Relaxed structures from a DFT study of the Σ15 (5-12)[11-2] symmetric tilt grain boundary in fcc Cu

They can include metastable forms and reference structures, such as a clean host or a free molecule. Learned potentials proposed many of the starting structures, and made any amorphous part.

One form of the boundary (Cu74), relaxed in r2SCAN:
74
Lattice="4.3793 0 0 0 7.9954 0 0 0 24.5366" pbc="T T T"
Cu 2.19 5.997 0.032
Cu 1.473 0.423 0.366
Cu 0.717 2.782 0.697
Cu 4.377 5.181 0.998
Cu 3.668 7.618 1.327
Cu 2.914 2.01 1.694
Cu 2.187 4.365 1.964
Cu 1.479 6.807 2.276
Cu 0.732 1.214 2.696
Cu 4.374 3.584 3.007
Cu 3.69 5.973 3.237
Cu 2.895 0.402 3.591
Cu 2.159 2.855 4.107
Cu 1.576 5.221 4.165
Cu 0.663 7.487 4.582
Cu 4.278 1.968 4.972
Cu 3.984 4.467 5.33
Cu 2.922 6.84 5.493
Cu 1.929 1.022 5.798
Cu 1.929 5.019 6.535
Cu 2.922 2.843 6.84
Cu 3.984 0.469 7.003
Cu 4.278 5.965 7.361
Cu 0.663 3.49 7.751
Cu 1.576 1.223 8.167
Cu 2.159 6.853 8.226
Cu 2.895 4.4 8.742
Cu 3.69 1.975 9.096
Cu 4.374 7.582 9.326
Cu 0.732 5.212 9.637
Cu 1.479 2.809 10.057
Cu 2.187 0.367 10.369
Cu 2.914 6.007 10.639
Cu 3.668 3.621 11.006
Cu 4.377 1.183 11.335
Cu 0.717 6.78 11.636
Cu 1.473 4.421 11.967
Cu 2.19 1.999 12.301
Cu 2.906 7.572 12.635
Cu 3.662 5.213 12.966
Cu 0.003 2.815 13.266
Cu 0.711 0.377 13.596
Cu 1.466 5.986 13.962
Cu 2.192 3.631 14.232
Cu 2.901 1.188 14.544
Cu 3.648 6.781 14.964
Cu 0.005 4.411 15.275
Cu 0.689 2.023 15.505
Cu 1.484 7.593 15.859
Cu 2.804 2.774 16.434
Cu 2.22 5.14 16.375
Cu 3.717 0.508 16.85
Cu 0.101 6.028 17.24
Cu 0.395 3.528 17.598
Cu 1.458 1.155 17.761
Cu 2.45 6.974 18.066
Cu 2.45 2.976 18.803
Cu 1.458 5.153 19.108
Cu 0.395 7.526 19.271
Cu 0.101 2.03 19.629
Cu 3.717 4.506 20.019
Cu 2.804 6.772 20.436
Cu 2.22 1.143 20.494
Cu 1.484 3.596 21.01
Cu 0.689 6.02 21.364
Cu 0.005 0.413 21.594
Cu 3.648 2.783 21.905
Cu 2.901 5.186 22.325
Cu 2.192 7.628 22.637
Cu 1.466 1.988 22.907
Cu 0.711 4.375 23.274
Cu 0.003 6.813 23.603
Cu 3.662 1.215 23.904
Cu 2.906 3.574 24.235

One form of the boundary (Cu74), relaxed in r2SCAN:
74
Lattice="4.3793 0 0 0 7.9954 0 0 0 24.7779" pbc="T T T"
Cu 3.284 5.97 0.322
Cu 2.519 0.375 0.641
Cu 1.84 2.829 0.946
Cu 1.114 5.186 1.298
Cu 0.348 7.579 1.64
Cu 4.005 2.019 1.958
Cu 3.289 4.4 2.282
Cu 2.554 6.789 2.621
Cu 1.825 1.206 2.915
Cu 1.09 3.596 3.254
Cu 0.375 5.977 3.578
Cu 4.031 0.417 3.897
Cu 3.265 2.81 4.238
Cu 2.539 5.166 4.59
Cu 1.86 7.621 4.895
Cu 1.095 2.026 5.215
Cu 0.326 4.339 5.572
Cu 4.064 6.785 5.777
Cu 3.311 1.293 6.173
Cu 2.483 3.538 6.674
Cu 1.808 5.956 6.809
Cu 1.121 0.522 7.163
Cu 0.298 2.782 7.709
Cu 3.992 5.193 7.769
Cu 3.285 7.622 7.842
Cu 2.496 1.902 8.963
Cu 1.824 4.423 8.963
Cu 1.088 6.875 8.963
Cu 3.285 7.622 10.083
Cu 0.298 2.782 10.217
Cu 3.992 5.193 10.156
Cu 1.121 0.522 10.762
Cu 1.808 5.956 11.116
Cu 2.483 3.538 11.251
Cu 3.311 1.293 11.752
Cu 4.064 6.785 12.148
Cu 0.326 4.339 12.353
Cu 1.095 2.026 12.711
Cu 1.86 7.621 13.03
Cu 2.539 5.166 13.335
Cu 3.265 2.81 13.687
Cu 4.031 0.417 14.029
Cu 0.375 5.977 14.347
Cu 1.09 3.596 14.671
Cu 1.825 1.206 15.01
Cu 2.554 6.789 15.304
Cu 3.289 4.4 15.643
Cu 4.005 2.019 15.967
Cu 0.348 7.579 16.286
Cu 1.114 5.186 16.627
Cu 1.84 2.829 16.979
Cu 2.519 0.375 17.284
Cu 3.284 5.97 17.603
Cu 4.053 3.656 17.961
Cu 0.315 1.211 18.166
Cu 1.069 6.703 18.562
Cu 1.896 4.458 19.063
Cu 2.571 2.039 19.198
Cu 3.259 7.474 19.552
Cu 4.081 5.214 20.098
Cu 1.094 0.374 20.231
Cu 0.388 2.802 20.158
Cu 3.291 1.12 21.352
Cu 2.556 3.573 21.352
Cu 1.883 6.093 21.352
Cu 1.094 0.374 22.472
Cu 0.388 2.802 22.545
Cu 4.081 5.214 22.605
Cu 3.259 7.474 23.151
Cu 2.571 2.039 23.505
Cu 1.896 4.458 23.64
Cu 1.069 6.703 24.141
Cu 0.315 1.211 24.537
Cu 4.053 3.656 24.742

One form of the boundary (Cu146), relaxed in r2SCAN:
146
Lattice="8.7585 0 0 4.3793 7.9954 0 0 0 24.3312" pbc="T T T"
Cu 1.448 1.609 0.234
Cu 5.809 1.598 0.287
Cu 5.087 3.96 0.608
Cu 9.467 3.966 0.611
Cu 4.422 6.395 0.871
Cu 8.796 6.413 0.948
Cu 8.032 0.849 1.224
Cu 3.66 0.82 1.251
Cu 2.893 3.129 1.588
Cu 7.24 3.174 1.576
Cu 10.987 5.543 1.802
Cu 6.597 5.598 1.812
Cu 1.491 0.085 2.171
Cu 5.874 0.089 2.279
Cu 5.029 2.346 2.721
Cu 9.474 2.357 2.652
Cu 4.361 4.75 2.843
Cu 8.705 4.712 2.854
Cu 12.461 7.225 3.043
Cu 8.033 7.287 3.185
Cu 7.323 1.742 3.615
Cu 2.833 1.558 3.758
Cu 2.191 3.955 3.827
Cu 6.512 4.036 3.834
Cu 10.157 6.302 3.885
Cu 5.831 6.454 3.907
Cu 4.827 0.669 5.037
Cu 0.698 0.754 5.037
Cu 4.373 3.203 5.037
Cu 8.789 3.262 5.037
Cu 3.671 5.641 5.037
Cu 7.982 5.689 5.037
Cu 11.471 7.914 5.037
Cu 2.191 3.955 6.246
Cu 6.512 4.036 6.239
Cu 10.157 6.302 6.189
Cu 5.831 6.454 6.167
Cu 2.833 1.558 6.315
Cu 7.323 1.742 6.458
Cu 8.033 7.287 6.889
Cu 12.461 7.225 7.03
Cu 4.361 4.75 7.23
Cu 8.705 4.712 7.22
Cu 5.029 2.346 7.352
Cu 9.474 2.357 7.421
Cu 5.874 0.089 7.795
Cu 1.491 0.085 7.903
Cu 10.987 5.543 8.272
Cu 6.597 5.598 8.261
Cu 2.893 3.129 8.485
Cu 7.24 3.174 8.498
Cu 3.66 0.82 8.822
Cu 8.032 0.849 8.85
Cu 8.796 6.413 9.125
Cu 4.422 6.395 9.202
Cu 5.087 3.96 9.465
Cu 9.467 3.966 9.463
Cu 1.448 1.609 9.839
Cu 5.809 1.598 9.786
Cu 10.962 7.21 10.114
Cu 6.599 7.21 10.169
Cu 2.936 4.771 10.48
Cu 7.314 4.798 10.479
Cu 3.634 2.388 10.819
Cu 8 2.412 10.796
Cu 0 0 11.119
Cu 4.379 0 11.119
Cu 5.138 5.583 11.443
Cu 9.504 5.607 11.42
Cu 5.824 3.198 11.759
Cu 10.201 3.225 11.759
Cu 2.175 0.786 12.125
Cu 6.539 0.785 12.07
Cu 11.69 6.387 12.4
Cu 7.328 6.397 12.453
Cu 3.671 4.03 12.776
Cu 8.051 4.036 12.774
Cu 8.715 1.6 13.037
Cu 4.341 1.582 13.114
Cu 5.105 7.147 13.389
Cu 9.478 7.176 13.417
Cu 5.898 4.822 13.741
Cu 10.244 4.866 13.754
Cu 6.541 2.398 13.978
Cu 2.151 2.452 13.967
Cu 11.646 7.91 14.336
Cu 7.264 7.906 14.444
Cu 3.664 5.639 14.818
Cu 8.109 5.649 14.887
Cu 8.777 3.246 15.009
Cu 4.433 3.283 15.019
Cu 0.677 0.77 15.209
Cu 5.105 0.708 15.35
Cu 5.814 6.254 15.781
Cu 10.304 6.438 15.924
Cu 6.626 3.959 16
Cu 10.947 4.04 15.993
Cu 7.307 1.541 16.072
Cu 2.981 1.694 16.05
Cu 1.667 0.081 17.202
Cu 5.156 2.306 17.202
Cu 9.467 2.354 17.202
Cu 4.348 4.733 17.202
Cu 8.765 4.793 17.202
Cu 12.44 7.241 17.202
Cu 8.311 7.326 17.202
Cu 7.307 1.541 18.332
Cu 2.981 1.694 18.354
Cu 6.626 3.959 18.405
Cu 10.947 4.04 18.412
Cu 10.304 6.438 18.481
Cu 5.814 6.254 18.624
Cu 5.105 0.708 19.054
Cu 0.677 0.77 19.196
Cu 8.777 3.246 19.396
Cu 4.433 3.283 19.385
Cu 8.109 5.649 19.518
Cu 3.664 5.639 19.587
Cu 7.264 7.906 19.96
Cu 11.646 7.91 20.068
Cu 6.541 2.398 20.427
Cu 2.151 2.452 20.437
Cu 5.898 4.822 20.663
Cu 10.244 4.866 20.651
Cu 5.105 7.147 21.015
Cu 9.478 7.176 20.988
Cu 4.341 1.582 21.291
Cu 8.715 1.6 21.367
Cu 3.671 4.03 21.628
Cu 8.051 4.036 21.631
Cu 7.328 6.397 21.952
Cu 11.69 6.387 22.005
Cu 2.175 0.786 22.28
Cu 6.539 0.785 22.335
Cu 5.824 3.198 22.645
Cu 10.201 3.225 22.645
Cu 5.138 5.583 22.962
Cu 9.504 5.607 22.985
Cu 0 0 23.285
Cu 4.379 0 23.285
Cu 3.634 2.388 23.585
Cu 8 2.412 23.608
Cu 2.936 4.771 23.925
Cu 7.314 4.798 23.925
Cu 6.599 7.21 24.235
Cu 10.962 7.21 24.29

One form of the boundary (Cu74), relaxed in r2SCAN:
74
Lattice="4.3793 0 0 0 7.9954 0 0 0 24.5721" pbc="T T T"
Cu 2.07 7.313 0.332
Cu 1.306 1.699 0.661
Cu 0.569 4.061 0.996
Cu 4.272 6.501 1.303
Cu 3.517 0.931 1.642
Cu 2.744 3.263 1.981
Cu 2.071 5.667 2.212
Cu 1.345 0.176 2.632
Cu 0.563 2.481 3.051
Cu 4.221 4.829 3.247
Cu 3.525 7.302 3.5
Cu 2.758 1.786 4.063
Cu 2.057 4.12 4.264
Cu 1.283 6.461 4.335
Cu 0.481 0.87 5.096
Cu 0.008 3.284 5.464
Cu 3.61 5.661 5.499
Cu 2.625 7.955 5.608
Cu 1.463 6.18 6.65
Cu 2.238 3.869 6.695
Cu 3.192 1.666 7.037
Cu 3.794 7.134 7.499
Cu 0.034 4.601 7.705
Cu 0.912 2.293 7.989
Cu 1.636 7.968 8.319
Cu 2.323 5.463 8.758
Cu 3.037 3.082 9.051
Cu 3.813 0.736 9.358
Cu 0.165 6.299 9.673
Cu 0.85 3.88 9.998
Cu 1.593 1.494 10.334
Cu 2.343 7.109 10.645
Cu 3.069 4.701 10.997
Cu 3.777 2.301 11.332
Cu 0.136 7.893 11.637
Cu 0.888 5.503 11.956
Cu 1.592 3.11 12.277
Cu 2.309 0.682 12.618
Cu 3.073 6.297 12.947
Cu 3.81 3.934 13.282
Cu 0.107 1.495 13.589
Cu 0.862 7.064 13.928
Cu 1.636 4.732 14.267
Cu 2.308 2.328 14.498
Cu 3.035 7.819 14.918
Cu 3.816 5.514 15.337
Cu 0.158 3.166 15.533
Cu 0.855 0.694 15.786
Cu 1.621 6.209 16.349
Cu 3.096 1.534 16.621
Cu 2.322 3.875 16.55
Cu 3.898 7.126 17.382
Cu 0.769 2.334 17.786
Cu 4.371 4.712 17.75
Cu 1.754 0.04 17.894
Cu 2.917 1.816 18.936
Cu 2.141 4.126 18.981
Cu 1.187 6.329 19.323
Cu 0.585 0.862 19.785
Cu 4.345 3.394 19.992
Cu 3.467 5.702 20.275
Cu 2.743 0.027 20.605
Cu 2.057 2.533 21.044
Cu 1.342 4.914 21.338
Cu 0.566 7.259 21.644
Cu 4.214 1.697 21.959
Cu 3.529 4.116 22.284
Cu 2.786 6.501 22.62
Cu 2.036 0.886 22.931
Cu 1.31 3.294 23.283
Cu 0.603 5.694 23.618
Cu 4.243 0.102 23.923
Cu 3.492 2.492 24.242
Cu 2.787 4.885 24.564

The cleaved cell (Cu74), relaxed in r2SCAN:
74
Lattice="4.3793 0 0 0 7.9954 0 0 0 37.7779" pbc="T T F"
Cu 3.313 7.588 6.975
Cu 4.007 5.207 7.269
Cu 0.347 2.81 7.563
Cu 1.11 0.424 7.817
Cu 1.814 6.008 8.092
Cu 2.532 3.605 8.411
Cu 3.279 1.237 8.749
Cu 4.035 6.817 9.124
Cu 0.382 4.4 9.435
Cu 1.111 1.998 9.766
Cu 1.838 7.605 10.103
Cu 2.557 5.202 10.406
Cu 3.285 2.803 10.732
Cu 4.01 0.41 11.067
Cu 0.363 5.996 11.38
Cu 1.103 3.595 11.717
Cu 1.82 1.202 12.067
Cu 2.551 6.787 12.38
Cu 3.3 4.393 12.696
Cu 4.008 2.011 13.02
Cu 0.349 7.573 13.338
Cu 1.117 5.179 13.668
Cu 1.848 2.826 14.033
Cu 2.526 0.369 14.342
Cu 3.294 5.956 14.661
Cu 4.065 3.645 15.017
Cu 0.327 1.2 15.222
Cu 1.081 6.688 15.61
Cu 1.909 4.442 16.113
Cu 2.584 2.021 16.251
Cu 3.275 7.456 16.604
Cu 0.402 2.783 17.213
Cu 4.1 5.196 17.154
Cu 1.111 0.351 17.287
Cu 3.311 1.102 18.405
Cu 2.571 3.556 18.402
Cu 1.9 6.076 18.398
Cu 1.105 0.367 19.531
Cu 0.392 2.8 19.6
Cu 4.088 5.21 19.663
Cu 3.265 7.468 20.213
Cu 2.575 2.036 20.553
Cu 1.899 4.456 20.69
Cu 1.07 6.697 21.202
Cu 0.314 1.213 21.592
Cu 4.05 3.657 21.799
Cu 3.28 5.969 22.157
Cu 2.512 0.381 22.469
Cu 1.836 2.836 22.775
Cu 1.106 5.19 23.135
Cu 0.333 7.59 23.469
Cu 3.992 2.028 23.791
Cu 3.285 4.409 24.12
Cu 2.533 6.801 24.44
Cu 1.801 1.213 24.744
Cu 1.087 3.606 25.086
Cu 0.35 6.005 25.414
Cu 3.992 0.418 25.736
Cu 3.264 2.813 26.074
Cu 2.537 5.214 26.405
Cu 1.806 7.623 26.717
Cu 1.074 2.018 27.045
Cu 0.348 4.415 27.377
Cu 4.011 6.822 27.69
Cu 3.28 1.216 28.026
Cu 2.55 3.614 28.353
Cu 1.828 6.031 28.657
Cu 1.073 0.457 29.034
Cu 0.325 2.822 29.372
Cu 3.983 5.221 29.692
Cu 3.279 7.636 29.969
Cu 2.518 2.028 30.23
Cu 1.796 4.423 30.518
Cu 1.1 6.806 30.803

The cleaved cell (Cu74), relaxed in r2SCAN:
74
Lattice="4.3793 0 0 0 7.9954 0 0 0 37.7779" pbc="T T F"
Cu 1.854 4.386 6.7
Cu 2.545 2.005 6.983
Cu 3.268 7.608 7.276
Cu 4.03 5.219 7.538
Cu 0.353 2.802 7.81
Cu 1.074 0.405 8.13
Cu 1.822 6.036 8.471
Cu 2.576 3.612 8.845
Cu 3.297 1.198 9.152
Cu 4.029 6.799 9.476
Cu 0.381 4.403 9.81
Cu 1.093 2 10.127
Cu 1.818 7.605 10.458
Cu 2.555 5.209 10.779
Cu 3.281 2.801 11.095
Cu 4.002 0.403 11.434
Cu 0.362 5.997 11.756
Cu 1.105 3.595 12.088
Cu 1.812 1.201 12.43
Cu 2.545 6.793 12.737
Cu 3.301 4.398 13.057
Cu 4.001 2.016 13.374
Cu 0.344 7.578 13.703
Cu 1.119 5.184 14.034
Cu 1.845 2.828 14.392
Cu 2.52 0.372 14.705
Cu 3.29 5.963 15.019
Cu 4.06 3.652 15.372
Cu 0.32 1.209 15.573
Cu 1.077 6.691 15.974
Cu 1.905 4.45 16.474
Cu 2.581 2.035 16.609
Cu 3.272 7.461 16.969
Cu 4.092 5.201 17.508
Cu 1.107 0.367 17.638
Cu 0.397 2.792 17.569
Cu 3.303 1.112 18.759
Cu 2.561 3.566 18.758
Cu 1.888 6.084 18.758
Cu 1.1 0.372 19.881
Cu 0.391 2.801 19.954
Cu 4.088 5.211 20.009
Cu 3.263 7.466 20.554
Cu 2.575 2.041 20.907
Cu 1.899 4.46 21.041
Cu 1.068 6.699 21.55
Cu 0.314 1.216 21.945
Cu 4.052 3.662 22.148
Cu 3.282 5.971 22.499
Cu 2.514 0.381 22.812
Cu 1.838 2.838 23.127
Cu 1.11 5.189 23.488
Cu 0.338 7.585 23.82
Cu 3.995 2.026 24.138
Cu 3.287 4.41 24.466
Cu 2.54 6.803 24.78
Cu 1.807 1.213 25.089
Cu 1.087 3.603 25.439
Cu 0.354 6.004 25.767
Cu 4 0.425 26.082
Cu 3.267 2.811 26.417
Cu 2.538 5.207 26.743
Cu 1.823 7.62 27.054
Cu 1.095 2.005 27.392
Cu 0.349 4.41 27.72
Cu 4.015 6.832 28.012
Cu 3.27 1.236 28.402
Cu 2.524 3.6 28.737
Cu 1.828 5.98 29.002
Cu 1.097 0.468 29.349
Cu 0.33 2.832 29.594
Cu 3.991 5.214 29.936
Cu 3.28 7.588 30.249
Cu 1.078 6.809 31.078
